Relaxed structures from a DFT study of atomic F adsorbed on Ru(0001) precovered with 7.9 SiF per nm²

They can include metastable forms and reference structures, such as a clean host or a free molecule. Learned potentials proposed many of the starting structures, and made any amorphous part.

A slab (F8Ru64Si8), relaxed in rev-vdW-DF2 with the first 32 atoms held:
80
Lattice="10.8425 0 0 -5.4212 9.3898 0 0 0 22.5" pbc="T T F"
Ru 0 1.565 6
Ru 2.711 1.565 6
Ru 5.421 1.565 6
Ru 8.132 1.565 6
Ru -1.355 3.912 6
Ru 1.355 3.912 6
Ru 4.066 3.912 6
Ru 6.777 3.912 6
Ru -2.711 6.26 6
Ru 0 6.26 6
Ru 2.711 6.26 6
Ru 5.421 6.26 6
Ru -4.066 8.607 6
Ru -1.355 8.607 6
Ru 1.355 8.607 6
Ru 4.066 8.607 6
Ru 1.355 0.783 8.138
Ru 4.066 0.783 8.138
Ru 6.777 0.783 8.138
Ru 9.487 0.783 8.138
Ru 0 3.13 8.138
Ru 2.711 3.13 8.138
Ru 5.421 3.13 8.138
Ru 8.132 3.13 8.138
Ru -1.355 5.477 8.138
Ru 1.355 5.477 8.138
Ru 4.066 5.477 8.138
Ru 6.777 5.477 8.138
Ru -2.711 7.825 8.138
Ru 0 7.825 8.138
Ru 2.711 7.825 8.138
Ru 5.421 7.825 8.138
Ru 0.012 1.567 10.231
Ru 5.417 1.567 10.231
Ru 8.137 1.578 10.246
Ru 2.716 6.247 10.237
Ru 1.339 8.598 10.25
Ru 4.092 8.597 10.246
Ru 2.714 1.584 10.271
Ru -1.357 3.9 10.265
Ru 1.369 3.904 10.274
Ru 4.059 3.906 10.279
Ru 6.785 3.901 10.262
Ru -2.706 6.242 10.269
Ru 0 6.274 10.256
Ru 5.433 6.273 10.254
Ru -4.074 8.597 10.267
Ru -1.338 8.599 10.263
Ru 8.137 3.152 12.326
Ru -0.003 7.795 12.326
Ru 5.426 7.797 12.326
Ru 1.367 0.75 12.402
Ru 4.054 0.752 12.399
Ru 6.795 0.773 12.37
Ru 9.471 0.772 12.373
Ru -0.048 3.138 12.424
Ru 5.471 3.143 12.421
Ru -1.317 5.451 12.367
Ru 1.312 5.522 12.415
Ru 4.115 5.525 12.416
Ru 6.742 5.451 12.368
Ru -2.708 7.822 12.42
Ru 2.713 7.858 12.376
Ru 2.711 3.123 12.478
Si 8.133 0.025 14.128
Si -0.051 1.476 14.123
Si 5.474 1.48 14.118
Si -2.714 6.199 14.11
Si 2.712 6.408 14.135
Si 2.714 0.007 14.163
Si 1.21 3.994 14.166
Si 4.213 3.996 14.166
F 8.13 0.039 15.723
F -0.074 1.389 15.721
F 5.495 1.393 15.716
F -2.709 6.173 15.709
F 2.71 6.516 15.732
F 2.712 0.018 15.76
F 1.137 4.026 15.767
F 4.284 4.029 15.767

A slab (F8Ru64Si8), relaxed in rev-vdW-DF2 with the first 32 atoms held:
80
Lattice="10.8425 0 0 -5.4212 9.3898 0 0 0 22.5" pbc="T T F"
Ru 0 1.565 6
Ru 2.711 1.565 6
Ru 5.421 1.565 6
Ru 8.132 1.565 6
Ru -1.355 3.912 6
Ru 1.355 3.912 6
Ru 4.066 3.912 6
Ru 6.777 3.912 6
Ru -2.711 6.26 6
Ru 0 6.26 6
Ru 2.711 6.26 6
Ru 5.421 6.26 6
Ru -4.066 8.607 6
Ru -1.355 8.607 6
Ru 1.355 8.607 6
Ru 4.066 8.607 6
Ru 1.355 0.783 8.138
Ru 4.066 0.783 8.138
Ru 6.777 0.783 8.138
Ru 9.487 0.783 8.138
Ru 0 3.13 8.138
Ru 2.711 3.13 8.138
Ru 5.421 3.13 8.138
Ru 8.132 3.13 8.138
Ru -1.355 5.477 8.138
Ru 1.355 5.477 8.138
Ru 4.066 5.477 8.138
Ru 6.777 5.477 8.138
Ru -2.711 7.825 8.138
Ru 0 7.825 8.138
Ru 2.711 7.825 8.138
Ru 5.421 7.825 8.138
Ru 0.017 1.568 10.237
Ru 8.138 1.589 10.236
Ru 2.721 6.244 10.22
Ru 0 6.251 10.25
Ru -4.07 8.615 10.244
Ru 1.35 8.607 10.208
Ru 4.092 8.592 10.227
Ru 2.728 1.57 10.318
Ru 5.397 1.559 10.254
Ru -1.358 3.903 10.274
Ru 1.382 3.9 10.285
Ru 4.051 3.899 10.288
Ru 6.785 3.908 10.268
Ru -2.695 6.252 10.271
Ru 5.432 6.262 10.261
Ru -1.35 8.609 10.271
Ru 6.809 0.775 12.343
Ru 8.132 3.178 12.322
Ru -1.38 5.472 12.335
Ru 6.8 5.484 12.322
Ru -2.798 7.759 12.343
Ru 0.038 7.778 12.32
Ru 5.454 7.807 12.316
Ru 2.711 7.854 12.343
Ru 1.328 0.721 12.432
Ru 9.464 0.761 12.352
Ru -0.068 3.147 12.415
Ru 5.484 3.153 12.416
Ru 1.323 5.517 12.395
Ru 4.121 5.541 12.413
Ru 4.084 0.687 12.638
Ru 2.706 3.155 12.654
Si -0.156 1.499 14.129
Si 2.702 6.413 14.11
Si -1.349 8.093 14.119
Si 2.706 9.38 14.105
Si 2.626 1.427 14.249
Si 5.655 1.588 14.154
Si 1.059 4.09 14.186
Si 4.337 4.097 14.184
F -0.279 1.476 15.726
F 2.687 6.502 15.708
F -1.315 8.009 15.718
F 2.709 9.361 15.701
F 2.634 1.382 15.849
F 5.754 1.572 15.751
F 4.415 4.143 15.782
F 0.963 4.16 15.782

A slab (F8Ru64Si8), relaxed in rev-vdW-DF2 with the first 32 atoms held:
80
Lattice="10.8425 0 0 -5.4212 9.3898 0 0 0 22.5" pbc="T T F"
Ru 0 1.565 6
Ru 2.711 1.565 6
Ru 5.421 1.565 6
Ru 8.132 1.565 6
Ru -1.355 3.912 6
Ru 1.355 3.912 6
Ru 4.066 3.912 6
Ru 6.777 3.912 6
Ru -2.711 6.26 6
Ru 0 6.26 6
Ru 2.711 6.26 6
Ru 5.421 6.26 6
Ru -4.066 8.607 6
Ru -1.355 8.607 6
Ru 1.355 8.607 6
Ru 4.066 8.607 6
Ru 1.355 0.783 8.138
Ru 4.066 0.783 8.138
Ru 6.777 0.783 8.138
Ru 9.487 0.783 8.138
Ru 0 3.13 8.138
Ru 2.711 3.13 8.138
Ru 5.421 3.13 8.138
Ru 8.132 3.13 8.138
Ru -1.355 5.477 8.138
Ru 1.355 5.477 8.138
Ru 4.066 5.477 8.138
Ru 6.777 5.477 8.138
Ru -2.711 7.825 8.138
Ru 0 7.825 8.138
Ru 2.711 7.825 8.138
Ru 5.421 7.825 8.138
Ru 0.019 1.568 10.232
Ru 5.414 1.569 10.232
Ru 8.137 1.58 10.24
Ru 2.717 6.242 10.232
Ru 1.345 8.595 10.24
Ru 4.088 8.595 10.238
Ru 2.714 1.586 10.29
Ru -1.36 3.902 10.261
Ru 1.379 3.899 10.285
Ru 4.049 3.899 10.29
Ru 6.79 3.905 10.257
Ru -2.704 6.256 10.303
Ru 0.007 6.269 10.261
Ru 5.428 6.27 10.258
Ru -4.071 8.597 10.258
Ru -1.342 8.6 10.257
Ru 8.138 3.152 12.318
Ru -0.016 7.808 12.318
Ru 5.442 7.813 12.321
Ru 1.339 0.716 12.412
Ru 4.084 0.72 12.406
Ru 6.804 0.766 12.356
Ru 9.465 0.766 12.359
Ru -0.058 3.142 12.411
Ru 5.485 3.146 12.406
Ru -1.32 5.457 12.372
Ru 1.316 5.521 12.411
Ru 4.115 5.525 12.413
Ru 6.75 5.458 12.371
Ru -2.707 7.858 12.371
Ru 2.714 7.852 12.359
Ru 2.711 3.129 12.676
Si -0.123 1.489 14.122
Si 5.549 1.491 14.116
Si -2.71 6.26 14.096
Si 2.714 6.405 14.122
Si 2.713 9.389 14.116
Si 2.715 1.24 14.191
Si 1.08 4.071 14.194
Si 4.348 4.071 14.192
F 8.131 0.001 15.711
F -0.196 1.444 15.721
F 5.621 1.449 15.715
F -2.709 6.261 15.696
F 2.715 6.491 15.721
F 2.714 1.113 15.787
F 0.973 4.133 15.79
F 4.456 4.134 15.787

A slab (F9Ru64Si8), relaxed in rev-vdW-DF2 with the first 32 atoms held:
81
Lattice="10.8425 0 0 -5.4212 9.3898 0 0 0 22.5" pbc="T T F"
Ru 0 1.565 6
Ru 2.711 1.565 6
Ru 5.421 1.565 6
Ru 8.132 1.565 6
Ru -1.355 3.912 6
Ru 1.355 3.912 6
Ru 4.066 3.912 6
Ru 6.777 3.912 6
Ru -2.711 6.26 6
Ru 0 6.26 6
Ru 2.711 6.26 6
Ru 5.421 6.26 6
Ru -4.066 8.607 6
Ru -1.355 8.607 6
Ru 1.355 8.607 6
Ru 4.066 8.607 6
Ru 1.355 0.783 8.138
Ru 4.066 0.783 8.138
Ru 6.777 0.783 8.138
Ru 9.487 0.783 8.138
Ru 0 3.13 8.138
Ru 2.711 3.13 8.138
Ru 5.421 3.13 8.138
Ru 8.132 3.13 8.138
Ru -1.355 5.477 8.138
Ru 1.355 5.477 8.138
Ru 4.066 5.477 8.138
Ru 6.777 5.477 8.138
Ru -2.711 7.825 8.138
Ru 0 7.825 8.138
Ru 2.711 7.825 8.138
Ru 5.421 7.825 8.138
Ru 0.012 1.562 10.229
Ru 5.417 1.566 10.233
Ru 8.139 1.578 10.24
Ru 2.719 6.247 10.235
Ru 4.093 8.599 10.241
Ru 2.709 1.586 10.264
Ru -1.359 3.901 10.262
Ru 1.37 3.899 10.269
Ru 4.057 3.903 10.277
Ru 6.787 3.899 10.261
Ru -2.705 6.239 10.271
Ru -0.006 6.271 10.269
Ru 5.433 6.273 10.25
Ru -4.076 8.598 10.262
Ru -1.337 8.594 10.273
Ru 1.339 8.597 10.261
Ru 8.134 3.149 12.325
Ru 5.424 7.796 12.322
Ru 1.37 0.748 12.405
Ru 4.044 0.769 12.377
Ru 6.801 0.787 12.356
Ru 9.468 0.768 12.375
Ru -0.05 3.129 12.418
Ru 5.469 3.139 12.423
Ru -1.324 5.441 12.365
Ru 6.737 5.45 12.366
Ru 1.324 5.506 12.383
Ru 4.113 5.529 12.42
Ru -2.723 7.814 12.399
Ru -0.002 7.8 12.393
Ru 2.726 7.854 12.356
Ru 2.704 3.122 12.485
Si 8.101 0.005 14.125
Si 5.466 1.447 14.117
Si -0.048 1.464 14.125
Si -2.712 6.201 14.11
Si 2.67 6.416 14.131
Si 1.179 4.014 14.163
Si 4.213 3.999 14.167
Si -2.669 9.365 14.158
F 0.021 7.854 14.411
F 8.124 0.033 15.717
F -0.064 1.383 15.721
F 5.481 1.396 15.711
F -2.756 6.161 15.705
F 2.683 6.51 15.725
F 1.094 4.048 15.761
F 4.3 4.048 15.765
F -2.69 9.381 15.751

A slab (F9Ru64Si8), relaxed in rev-vdW-DF2 with the first 32 atoms held:
81
Lattice="10.8425 0 0 -5.4212 9.3898 0 0 0 22.5" pbc="T T F"
Ru 0 1.565 6
Ru 2.711 1.565 6
Ru 5.421 1.565 6
Ru 8.132 1.565 6
Ru -1.355 3.912 6
Ru 1.355 3.912 6
Ru 4.066 3.912 6
Ru 6.777 3.912 6
Ru -2.711 6.26 6
Ru 0 6.26 6
Ru 2.711 6.26 6
Ru 5.421 6.26 6
Ru -4.066 8.607 6
Ru -1.355 8.607 6
Ru 1.355 8.607 6
Ru 4.066 8.607 6
Ru 1.355 0.783 8.138
Ru 4.066 0.783 8.138
Ru 6.777 0.783 8.138
Ru 9.487 0.783 8.138
Ru 0 3.13 8.138
Ru 2.711 3.13 8.138
Ru 5.421 3.13 8.138
Ru 8.132 3.13 8.138
Ru -1.355 5.477 8.138
Ru 1.355 5.477 8.138
Ru 4.066 5.477 8.138
Ru 6.777 5.477 8.138
Ru -2.711 7.825 8.138
Ru 0 7.825 8.138
Ru 2.711 7.825 8.138
Ru 5.421 7.825 8.138
Ru 0.015 1.575 10.243
Ru 2.696 1.552 10.229
Ru 5.44 1.563 10.204
Ru 1.349 3.913 10.237
Ru 6.807 3.902 10.247
Ru -1.353 8.593 10.221
Ru 8.13 1.568 10.272
Ru -1.367 3.922 10.31
Ru 4.069 3.937 10.255
Ru -2.684 6.25 10.278
Ru 2.717 6.248 10.264
Ru -0.019 6.25 10.284
Ru 5.431 6.255 10.26
Ru -4.068 8.612 10.283
Ru 1.367 8.603 10.274
Ru 4.065 8.608 10.259
Ru 6.739 0.75 12.334
Ru 9.564 0.747 12.332
Ru 1.324 0.771 12.318
Ru 4.074 0.814 12.342
Ru 5.4 3.116 12.347
Ru 4.076 5.54 12.323
Ru 2.747 7.817 12.328
Ru 5.397 7.831 12.319
Ru 0.026 3.073 12.427
Ru 2.733 3.109 12.354
Ru 1.405 5.489 12.392
Ru 6.741 5.487 12.392
Ru -2.746 7.884 12.407
Ru 0.031 7.868 12.405
Ru 8.108 3.046 12.638
Ru -1.355 5.51 12.65
F 4.066 6.977 14.024
Si 8.146 1.079 14.128
Si 4.069 2.342 14.108
Si 1.511 3.856 14.126
Si -1.344 8.768 14.116
Si -1.267 3.786 14.246
Si 6.539 3.952 14.157
Si -2.994 6.449 14.181
Si 0.303 6.431 14.185
F 8.101 0.999 15.725
F 4.068 2.323 15.702
F 1.629 3.83 15.723
F -1.335 8.852 15.713
F -1.284 3.745 15.847
F 6.44 3.935 15.752
F -3.073 6.498 15.777
F 0.39 6.5 15.78

A slab (F9Ru64Si8), relaxed in rev-vdW-DF2 with the first 32 atoms held:
81
Lattice="10.8425 0 0 -5.4212 9.3898 0 0 0 22.5" pbc="T T F"
Ru 0 1.565 6
Ru 2.711 1.565 6
Ru 5.421 1.565 6
Ru 8.132 1.565 6
Ru -1.355 3.912 6
Ru 1.355 3.912 6
Ru 4.066 3.912 6
Ru 6.777 3.912 6
Ru -2.711 6.26 6
Ru 0 6.26 6
Ru 2.711 6.26 6
Ru 5.421 6.26 6
Ru -4.066 8.607 6
Ru -1.355 8.607 6
Ru 1.355 8.607 6
Ru 4.066 8.607 6
Ru 1.355 0.783 8.138
Ru 4.066 0.783 8.138
Ru 6.777 0.783 8.138
Ru 9.487 0.783 8.138
Ru 0 3.13 8.138
Ru 2.711 3.13 8.138
Ru 5.421 3.13 8.138
Ru 8.132 3.13 8.138
Ru -1.355 5.477 8.138
Ru 1.355 5.477 8.138
Ru 4.066 5.477 8.138
Ru 6.777 5.477 8.138
Ru -2.711 7.825 8.138
Ru 0 7.825 8.138
Ru 2.711 7.825 8.138
Ru 5.421 7.825 8.138
Ru -0.001 1.57 10.22
Ru 2.716 1.585 10.226
Ru 5.439 1.571 10.236
Ru 4.076 3.893 10.243
Ru -2.727 6.236 10.248
Ru -4.068 8.597 10.202
Ru -1.324 8.589 10.247
Ru 8.142 1.587 10.283
Ru -1.371 3.893 10.279
Ru 1.37 3.916 10.268
Ru 6.795 3.918 10.312
Ru 0.008 6.259 10.274
Ru 2.719 6.267 10.272
Ru 5.436 6.257 10.269
Ru 1.352 8.6 10.283
Ru 4.063 8.595 10.254
Ru 1.385 0.763 12.341
Ru 4.041 0.773 12.344
Ru 2.724 3.166 12.314
Ru 3.982 5.427 12.343
Ru 1.382 5.473 12.316
Ru -2.708 7.85 12.335
Ru 2.717 7.802 12.333
Ru 5.415 7.873 12.323
Ru 6.768 0.732 12.387
Ru 9.509 0.725 12.394
Ru 0.081 3.143 12.406
Ru 5.365 3.13 12.432
Ru -1.326 5.5 12.382
Ru 0.037 7.793 12.376
Ru 6.716 5.538 12.646
Ru 8.157 3.111 12.657
Si 5.301 1.434 14.128
Si 0.132 1.479 14.106
Si 4.987 6.515 14.126
Si -2.702 9.382 14.105
Si 8.137 1.2 14.184
Si -1.043 4.067 14.18
Si -2.531 6.457 14.156
Si 6.623 3.901 14.255
F 0.122 7.718 14.37
F 2.687 0.011 15.697
F 0.196 1.432 15.703
F 5.219 1.366 15.722
F -2.53 6.537 15.749
F 4.933 6.588 15.722
F 8.154 1.092 15.778
F -0.966 4.11 15.776
F 6.583 3.931 15.853
